Relaxed structures from a DFT study of Ca on Si's site paired with one Si vacancy in CaSi (Cmcm)

They can include metastable forms and reference structures, such as a clean host or a free molecule. Learned potentials proposed many of the starting structures, and made any amorphous part.

A periodic cell (Ca49Si46), relaxed in r2SCAN:
95
Lattice="-9.0873 -10.6957 0 9.0873 -10.6957 0 -9.0873 0 11.703" pbc="T T T"
Ca 0.012 -19.917 0.959
Si -0.006 -16.811 0.969
Si -4.549 -16.717 1.035
Ca 2.235 -14.56 0.971
Si -6.82 -11.471 0.98
Si 2.289 -11.443 0.976
Si 6.82 -11.41 0.96
Ca 4.525 -9.191 0.985
Si 0.026 -6.056 0.988
Si -4.556 -6.041 0.964
Ca -2.252 -3.809 1.004
Ca -2.286 -14.613 1.073
Si -2.289 -11.587 1.109
Ca -4.664 -9.167 1.135
Ca 2.308 -3.881 1.061
Ca 0.147 -9.153 1.151
Si -2.269 -20.66 2.9
Ca -2.305 -17.534 2.938
Si -0.006 -15.352 2.937
Ca -9.093 -12.178 2.923
Ca -0.02 -12.201 2.945
Ca 4.554 -12.171 2.91
Si -6.84 -9.987 2.943
Si -2.27 -9.976 2.922
Ca -6.83 -6.824 2.914
Ca -2.267 -6.848 2.851
Si -4.55 -4.585 2.893
Si 0.014 -4.593 2.949
Si -4.539 -15.359 3.02
Ca -4.525 -12.21 2.966
Si 2.305 -9.989 2.953
Ca 2.32 -6.818 2.951
Si -11.357 -11.409 4.832
Si -4.539 -6.081 4.782
Ca -6.812 -3.877 4.849
Ca -4.529 -19.923 4.875
Si -0.001 -16.802 4.896
Ca -6.812 -14.572 4.902
Ca -2.272 -14.572 4.89
Si -6.817 -11.46 4.874
Si 2.271 -11.46 4.877
Si -2.27 -11.409 4.919
Ca -9.097 -9.227 4.868
Ca -4.53 -9.227 4.876
Ca -0.009 -9.227 4.883
Si -0.001 -6.106 4.855
Ca -2.272 -3.876 4.861
Si -4.539 -16.776 4.969
Si -4.539 -4.663 6.731
Ca -6.83 -17.52 6.838
Si -9.093 -15.351 6.814
Ca -9.107 -12.2 6.807
Ca -4.533 -12.17 6.841
Ca -0.006 -12.177 6.828
Si -11.357 -9.976 6.829
Si -6.782 -9.989 6.798
Si 2.248 -9.987 6.808
Ca -6.767 -6.818 6.8
Ca -2.305 -6.838 6.813
Si -9.073 -4.593 6.802
Ca -4.526 -1.515 6.785
Ca -2.267 -17.544 6.9
Si -4.549 -15.281 6.858
Si -2.269 -9.964 6.851
Si -11.377 -11.586 8.643
Ca -13.751 -9.167 8.616
Ca -8.941 -9.154 8.601
Ca -11.373 -14.613 8.678
Ca -2.252 -14.505 8.747
Si -4.55 -6.02 8.717
Ca -6.78 -3.881 8.69
Si -9.094 -16.811 8.782
Si -4.557 -16.736 8.787
Ca -6.852 -14.56 8.781
Si -6.798 -11.442 8.776
Si -2.268 -11.41 8.791
Ca -4.562 -9.191 8.767
Ca 0.012 -9.222 8.792
Si -9.061 -6.055 8.763
Si -6.82 -0.775 8.771
Ca -11.46 -17.48 10.727
Ca -6.792 -17.544 10.727
Si -9.162 -15.331 10.727
Si -4.572 -15.258 10.727
Ca -9.1 -12.256 10.727
Ca -13.625 -12.184 10.727
Ca -4.548 -12.16 10.727
Si -15.825 -9.996 10.727
Si -6.908 -9.967 10.727
Si -2.277 -9.938 10.727
Ca -11.312 -9.706 10.728
Ca -6.752 -6.792 10.727
Ca -11.34 -6.462 10.727
Si -8.981 -4.573 10.727
Ca -9.063 -1.492 10.727

A periodic cell (Ca49Si46), relaxed in r2SCAN:
95
Lattice="-9.0873 -10.6957 0 9.0873 -10.6957 0 -9.0873 0 11.703" pbc="T T T"
Ca -2.204 -4.166 0.765
Si 6.839 -11.467 0.946
Ca 2.206 -3.93 0.922
Ca 0 -19.92 0.967
Si -4.476 -16.755 0.989
Si -0.01 -16.764 0.963
Ca 2.294 -14.619 0.975
Ca -2.264 -14.507 0.975
Si 2.353 -11.556 1.016
Si -6.844 -11.464 0.979
Si -2.253 -11.2 0.955
Ca 4.589 -9.273 1.013
Si 0.061 -6.308 1.001
Si -4.534 -6.178 0.981
Ca 0.324 -9.322 1.203
Ca -4.768 -9.249 1.173
Si -2.254 -20.686 2.897
Ca -2.257 -17.508 2.935
Si -4.549 -15.278 2.897
Si -0.002 -15.315 2.903
Ca 4.613 -12.255 2.922
Ca -9.12 -12.232 2.882
Ca -4.507 -12.164 2.919
Si -4.543 -4.667 2.91
Si -0.012 -4.708 2.874
Ca -0.016 -12.179 2.951
Si 2.394 -10.062 3.001
Si -6.894 -9.995 2.966
Si -2.258 -9.919 2.971
Ca -6.86 -6.82 2.959
Ca -2.256 -6.846 2.991
Ca 2.303 -6.846 2.954
Si -4.551 -16.743 4.842
Ca -6.882 -14.542 4.806
Si -11.342 -11.414 4.838
Ca -2.274 -3.883 4.835
Ca -4.499 -19.897 4.887
Si -0.018 -16.739 4.887
Ca -2.249 -14.541 4.872
Si -6.843 -11.455 4.879
Si 2.312 -11.488 4.94
Si -2.263 -11.384 4.927
Ca -9.109 -9.201 4.88
Ca -4.561 -9.208 4.891
Ca 0.026 -9.232 4.888
Si -4.568 -6.09 4.882
Si -0.019 -6.06 4.886
Ca -6.838 -3.874 4.891
Ca -6.897 -17.535 6.739
Si -4.657 -15.18 6.682
Ca -2.312 -17.459 6.839
Si -9.121 -15.296 6.821
Ca -9.135 -12.168 6.842
Ca -4.573 -12.117 6.789
Si -11.33 -9.954 6.781
Si -6.824 -9.967 6.82
Si -2.278 -9.91 6.835
Si 2.307 -9.935 6.811
Ca -6.847 -6.801 6.844
Ca -2.28 -6.807 6.833
Si -4.512 -4.618 6.825
Ca 0.008 -12.19 6.867
Si -9.099 -4.631 6.899
Ca -4.463 -1.436 6.856
Si -4.833 -16.683 8.53
Ca -2.51 -14.372 8.582
Ca -9.04 -9.285 8.739
Ca -13.575 -9.097 8.743
Ca -6.658 -3.713 8.681
Si -9.119 -16.749 8.77
Ca -11.37 -14.506 8.774
Ca -6.889 -14.509 8.754
Si -6.796 -11.45 8.785
Si -2.278 -11.359 8.761
Si -11.347 -11.279 8.799
Ca -4.557 -9.212 8.778
Ca 0.014 -9.197 8.77
Si -4.57 -6.068 8.787
Si -6.789 -0.677 8.77
Si -12.029 -6.322 9.792
Ca -9.278 -5.608 9.793
Ca -11.369 -17.514 10.726
Ca -6.828 -17.542 10.695
Si -4.618 -15.379 10.678
Si -9.091 -15.296 10.727
Ca -4.496 -12.216 10.736
Ca -13.561 -12.085 10.741
Si -15.853 -9.944 10.734
Si -2.265 -9.948 10.732
Si -4.553 -4.592 10.734
Ca -9.085 -1.452 10.675
Ca -9.128 -12.125 10.76
Si -6.783 -10.063 10.779
Ca -6.582 -7.055 10.884
Ca -11.195 -8.311 11.481

A periodic cell (Ca49Si46), relaxed in r2SCAN:
95
Lattice="-9.0873 -10.6957 0 9.0873 -10.6957 0 -9.0873 0 11.703" pbc="T T T"
Ca -0.006 -19.873 0.961
Si -0.066 -16.759 0.975
Si -4.601 -16.692 1.008
Si -6.834 -11.44 0.969
Si 6.831 -11.363 0.96
Ca 4.496 -9.141 0.979
Si -4.591 -6.061 0.962
Si -0.06 -6.089 0.967
Ca 2.254 -3.87 1.019
Ca -2.326 -3.829 0.976
Ca -2.327 -14.53 1.077
Si -2.399 -11.356 1.136
Si 2.222 -11.371 1.061
Ca -4.585 -9.185 1.065
Ca -0.096 -9.181 1.066
Ca 2.208 -14.748 1.272
Si -2.31 -20.629 2.887
Ca -2.356 -17.511 2.91
Ca -9.118 -12.165 2.907
Ca -0.099 -12.181 2.935
Ca 4.51 -12.173 2.879
Si -6.853 -9.971 2.934
Ca -2.329 -6.821 2.92
Ca 2.251 -6.809 2.907
Si -4.564 -4.631 2.934
Si -0.052 -4.61 2.915
Si -4.591 -15.332 2.991
Si -0.08 -15.341 2.985
Ca -4.584 -12.179 2.981
Si -2.337 -9.941 3.048
Si 2.21 -9.939 2.952
Ca -6.869 -6.873 2.956
Ca -4.594 -19.901 4.839
Si -11.41 -11.403 4.793
Ca -9.143 -9.207 4.845
Si -4.59 -6.089 4.843
Si -0.058 -6.109 4.84
Si -4.59 -16.785 4.908
Si -0.058 -16.805 4.911
Ca -6.865 -14.569 4.856
Ca -2.326 -14.559 4.895
Si -6.87 -11.443 4.887
Si 2.217 -11.443 4.864
Ca -4.593 -9.206 4.912
Ca -0.056 -9.207 4.906
Ca -6.865 -3.873 4.895
Ca -2.326 -3.863 4.856
Si -2.323 -11.403 4.958
Si -11.424 -9.941 6.703
Ca -6.869 -17.569 6.795
Ca -2.329 -17.517 6.831
Si -9.168 -15.341 6.766
Si -4.564 -15.326 6.817
Ca -9.186 -12.181 6.816
Ca -0.031 -12.165 6.844
Si 2.234 -9.971 6.816
Si -6.877 -9.939 6.799
Ca -6.836 -6.809 6.844
Ca -2.356 -6.815 6.841
Si -9.139 -4.61 6.836
Si -4.591 -4.637 6.76
Ca -4.584 -1.483 6.77
Ca -4.577 -12.173 6.872
Si -2.31 -9.934 6.864
Ca -6.879 -14.748 8.479
Si -11.487 -11.357 8.615
Ca -11.414 -14.53 8.673
Si -6.865 -11.371 8.69
Ca -13.672 -9.185 8.685
Ca -9.184 -9.181 8.685
Si -4.601 -5.997 8.743
Ca -6.833 -3.87 8.732
Si -9.153 -16.759 8.776
Si -4.591 -16.757 8.789
Ca -2.326 -14.524 8.775
Si -2.256 -11.363 8.791
Ca -0.006 -9.177 8.79
Ca -4.592 -9.141 8.772
Si -9.147 -6.089 8.784
Si -6.834 -0.744 8.782
Ca -6.859 -17.484 10.727
Ca -11.471 -17.411 10.727
Si -9.164 -15.191 10.727
Si -4.685 -15.183 10.727
Ca -7.012 -13.147 10.727
Ca -13.571 -11.996 10.727
Ca -4.328 -12.046 10.727
Ca -9.677 -11.937 10.727
Si -6.991 -9.966 10.727
Si -15.856 -9.939 10.727
Si -2.268 -9.868 10.727
Ca -6.827 -6.813 10.727
Ca -11.435 -6.706 10.727
Si -9.088 -4.601 10.727
Ca -9.086 -1.474 10.727

A periodic cell (Ca49Si46), relaxed in r2SCAN:
95
Lattice="-9.0873 -10.6957 0 9.0873 -10.6957 0 -9.0873 0 11.703" pbc="T T T"
Ca -0.22 -20.055 0.973
Si 0.135 -16.919 0.973
Si -4.548 -16.805 0.973
Ca -2.201 -14.7 0.973
Ca 2.31 -14.618 0.973
Si 2.219 -11.468 0.973
Si 6.807 -11.538 0.973
Si -6.646 -11.441 0.973
Ca -3.959 -9.471 0.973
Ca -0.066 -9.409 0.973
Ca 4.537 -9.237 0.973
Ca -6.623 -8.259 0.973
Si -4.473 -6.215 0.973
Ca -2.165 -3.995 0.973
Ca 2.279 -3.897 0.973
Si -2.292 -20.739 2.909
Ca -2.223 -17.578 2.925
Si -4.488 -15.318 2.916
Si 0.043 -15.346 2.911
Ca -9.044 -12.266 2.928
Ca 4.545 -12.229 2.909
Si 2.285 -9.967 2.918
Si -4.482 -4.647 2.924
Ca -4.452 -12.226 3.015
Ca 0.035 -12.221 3.014
Si -6.77 -10.036 3.01
Ca -2.222 -6.877 3.026
Ca 2.285 -6.841 2.968
Si 0.053 -4.715 2.956
Si -2.149 -10.05 3.086
Ca -6.757 -6.659 3.221
Si -11.326 -11.473 4.835
Ca -9.058 -9.233 4.828
Ca -4.518 -19.937 4.856
Si -4.497 -16.796 4.865
Si 0.015 -16.776 4.884
Ca -6.8 -14.598 4.856
Ca -2.219 -14.585 4.869
Si -6.76 -11.468 4.901
Si 2.304 -11.435 4.883
Ca -4.45 -9.226 4.883
Ca 0.035 -9.228 4.93
Si -4.469 -6.065 4.934
Si 0.043 -6.074 4.939
Ca -2.192 -3.896 4.859
Ca -6.767 -3.838 4.905
Si -2.212 -11.466 4.997
Si -11.312 -10.003 6.742
Ca -6.771 -17.533 6.805
Ca -2.223 -17.543 6.805
Si -4.491 -15.297 6.789
Ca -9.043 -12.201 6.788
Si -6.766 -9.964 6.814
Si 2.322 -9.964 6.836
Ca -6.771 -6.838 6.844
Ca -2.223 -6.848 6.844
Si -9.046 -4.621 6.792
Ca -4.493 -1.503 6.794
Si -9.046 -15.318 6.857
Ca -4.493 -12.199 6.855
Ca 0.044 -12.201 6.861
Si -2.225 -10.003 6.907
Si -4.491 -4.601 6.86
Si -4.469 -16.761 8.715
Ca -6.767 -14.533 8.744
Si -11.299 -11.466 8.652
Ca -9.052 -9.228 8.719
Si -9.045 -6.074 8.709
Si -6.76 -0.771 8.748
Si -9.073 -16.776 8.765
Ca -11.306 -14.585 8.78
Ca -2.193 -14.591 8.79
Si -2.239 -11.473 8.814
Si -6.783 -11.435 8.766
Ca -13.537 -9.226 8.765
Ca -4.518 -9.242 8.793
Ca 0.029 -9.233 8.821
Si -4.497 -6.101 8.784
Ca -6.799 -3.902 8.793
Ca -6.757 -17.354 10.428
Ca -13.54 -12.226 10.634
Ca -9.052 -12.221 10.635
Si -15.857 -10.036 10.639
Si -11.237 -10.05 10.563
Ca -11.31 -6.877 10.623
Ca -11.31 -17.578 10.724
Si -9.045 -15.346 10.739
Si -4.482 -15.343 10.725
Ca -4.543 -12.229 10.74
Si -6.802 -9.966 10.731
Si -2.292 -10.043 10.74
Ca -6.803 -6.841 10.681
Si -9.035 -4.715 10.692
Si -4.488 -4.622 10.733
Ca -9.044 -1.57 10.721

A periodic cell (Ca49Si46), relaxed in r2SCAN:
95
Lattice="-9.0873 -10.6957 0 9.0873 -10.6957 0 -9.0873 0 11.703" pbc="T T T"
Ca -0.044 -19.931 0.974
Si -0.014 -16.797 0.974
Ca -2.312 -14.65 0.974
Ca 2.29 -14.601 0.974
Si -6.872 -11.514 0.974
Si 2.275 -11.529 0.974
Si 6.792 -11.453 0.974
Ca 0.245 -9.467 0.973
Ca -4.999 -9.293 0.974
Ca 4.5 -9.218 0.974
Ca -2.405 -8.462 0.974
Si -4.385 -6.199 0.974
Si 4.415 -6.085 0.973
Ca -2.135 -3.988 0.974
Ca 2.134 -3.899 0.974
Si -2.309 -20.663 2.903
Ca -2.323 -17.544 2.91
Si -4.59 -15.291 2.911
Si -0.021 -15.318 2.892
Ca 4.554 -12.218 2.917
Si 2.314 -10.013 2.945
Ca -6.801 -6.84 2.932
Si -4.539 -4.643 2.922
Ca -9.133 -12.204 2.963
Ca -4.606 -12.182 2.975
Ca 0.015 -12.228 3.007
Si -6.933 -10.009 2.951
Ca 2.141 -6.809 2.971
Si -2.282 -10.106 3.052
Si -0.002 -4.548 3.09
Ca -2.205 -6.651 3.233
Si -0.017 -16.787 4.813
Ca -2.305 -14.567 4.837
Ca -6.811 -3.874 4.841
Ca -4.569 -19.905 4.867
Si -4.59 -16.771 4.859
Ca -6.855 -14.536 4.909
Si 2.264 -11.453 4.898
Si -11.391 -11.395 4.856
Si -6.841 -11.423 4.913
Ca -9.128 -9.218 4.873
Ca -4.541 -9.202 4.852
Ca -0.033 -9.208 4.865
Si -4.56 -6.064 4.918
Ca -2.263 -3.816 4.939
Si -2.291 -11.466 4.968
Si 0.005 -6.01 5.009
Si -9.097 -4.606 6.708
Ca -6.834 -17.52 6.848
Ca -2.289 -17.506 6.769
Si -4.567 -15.289 6.798
Ca -9.106 -12.18 6.809
Ca -4.566 -12.173 6.835
Ca -0.018 -12.18 6.841
Si -11.39 -9.961 6.789
Si -6.836 -9.939 6.835
Si 2.251 -9.939 6.815
Ca -6.834 -6.824 6.802
Ca -4.566 -1.477 6.815
Si -9.097 -15.301 6.942
Si -2.303 -9.961 6.861
Ca -2.289 -6.81 6.882
Si -4.567 -4.593 6.852
Si -9.083 -6.01 8.641
Si -4.56 -16.76 8.732
Ca -2.263 -14.511 8.711
Si -11.378 -11.466 8.682
Ca -6.855 -3.841 8.742
Si -6.841 -0.728 8.737
Si -9.105 -16.787 8.837
Ca -11.392 -14.567 8.813
Ca -6.811 -14.57 8.809
Si -6.823 -11.453 8.752
Si -2.304 -11.395 8.794
Ca -13.628 -9.202 8.798
Ca -9.12 -9.208 8.785
Ca -4.569 -9.21 8.783
Ca -0.04 -9.218 8.777
Si -4.59 -6.075 8.791
Ca -11.292 -6.651 10.417
Ca -9.073 -12.228 10.643
Si -11.369 -10.106 10.598
Si -9.089 -4.548 10.56
Ca -11.411 -17.544 10.74
Ca -6.8 -17.535 10.718
Si -4.539 -15.338 10.728
Ca -13.693 -12.182 10.675
Ca -4.533 -12.218 10.733
Si -16.02 -10.009 10.699
Si -6.773 -10.013 10.705
Si -2.309 -9.967 10.747
Ca -6.947 -6.809 10.679
Si -4.59 -4.595 10.739
Ca -9.133 -1.509 10.687
Si -9.108 -15.318 10.758
